Relaxed structures: Si/Si0.90625Ge0.09375 on Si0.5Ge0.5(001)

Each layer is strained to the substrate's lattice, and an alloy is one quasirandom cell.

A superlattice of the two layers (Ge3Si93), relaxed in r2SCAN:
96
Lattice="7.8362 0 0 0 7.8362 0 0 0 32.1836" pbc="T T T"
Si 3.919 0.001 0.661
Si 3.919 3.918 0.663
Si 7.835 3.92 0.666
Si 7.835 7.835 0.665
Si 1.96 0 2.001
Si 5.876 0 2.002
Si 1.96 3.919 2.001
Si 5.876 3.919 2.002
Si 1.959 1.959 3.339
Si 5.877 1.959 3.34
Si 1.96 5.877 3.34
Si 5.876 5.877 3.341
Si 0 1.959 4.678
Si 3.918 1.959 4.678
Si 0 5.877 4.678
Si 3.918 5.877 4.679
Si 0 0 6.017
Si 3.918 0 6.017
Si 0 3.918 6.016
Si 3.918 3.918 6.017
Si 1.959 0 7.355
Si 5.877 0 7.355
Si 1.959 3.918 7.355
Si 5.877 3.918 7.355
Si 1.959 1.959 8.694
Si 5.877 1.959 8.693
Si 1.959 5.877 8.693
Si 5.877 5.877 8.693
Si 0 1.959 10.032
Si 3.918 1.959 10.032
Si 0 5.877 10.032
Si 3.918 5.877 10.032
Si 0 0 11.371
Si 3.918 0 11.371
Si 0 3.918 11.37
Si 3.918 3.918 11.37
Si 1.959 -0.001 12.71
Si 5.877 -0.001 12.709
Si 1.959 3.918 12.709
Si 5.877 3.918 12.709
Si 1.959 1.959 14.048
Si 5.877 1.959 14.047
Si 1.96 5.877 14.049
Si 5.876 5.877 14.048
Si 3.919 1.96 15.385
Si 7.835 1.96 15.385
Si 3.919 5.876 15.385
Si 7.835 5.876 15.386
Si 3.921 0.002 16.72
Si 7.833 0 16.721
Si 3.919 3.916 16.724
Si 7.835 3.917 16.725
Si 1.96 0.002 18.05
Si 5.876 0 18.065
Si 1.96 3.916 18.059
Si 5.876 3.917 18.065
Si 1.959 1.953 19.396
Si 5.877 1.959 19.406
Si 1.96 5.882 19.387
Si 5.876 5.877 19.406
Si 0.005 1.954 20.736
Si 3.914 1.954 20.744
Si 0.01 5.881 20.733
Si 3.908 5.88 20.736
Si 0.005 0 22.081
Si 0.03 3.917 22.059
Si 3.889 3.921 22.068
Si 3.913 7.831 22.089
Si 1.955 0.003 23.435
Si 1.955 3.915 23.434
Ge 5.882 3.941 23.412
Si 5.882 7.815 23.414
Ge 5.878 1.932 24.809
Si 1.958 1.958 24.787
Si 1.934 5.878 24.764
Si 5.902 5.903 24.786
Si 0.005 5.882 26.136
Ge 3.913 5.882 26.137
Si 0.03 1.955 26.159
Si 3.888 1.956 26.16
Si 3.908 0.021 27.513
Si 0.004 3.922 27.483
Si 3.913 3.898 27.504
Si 0.01 7.834 27.491
Si 1.955 -0.001 28.847
Si 5.881 0.005 28.828
Si 1.955 3.92 28.836
Si 5.881 3.914 28.826
Si 1.953 1.961 30.178
Si 5.883 1.96 30.172
Si 1.959 5.875 30.178
Si 5.877 5.877 30.163
Si 3.919 1.96 31.507
Si 7.835 1.96 31.517
Si 3.921 5.877 31.508
Si 7.833 5.877 31.509
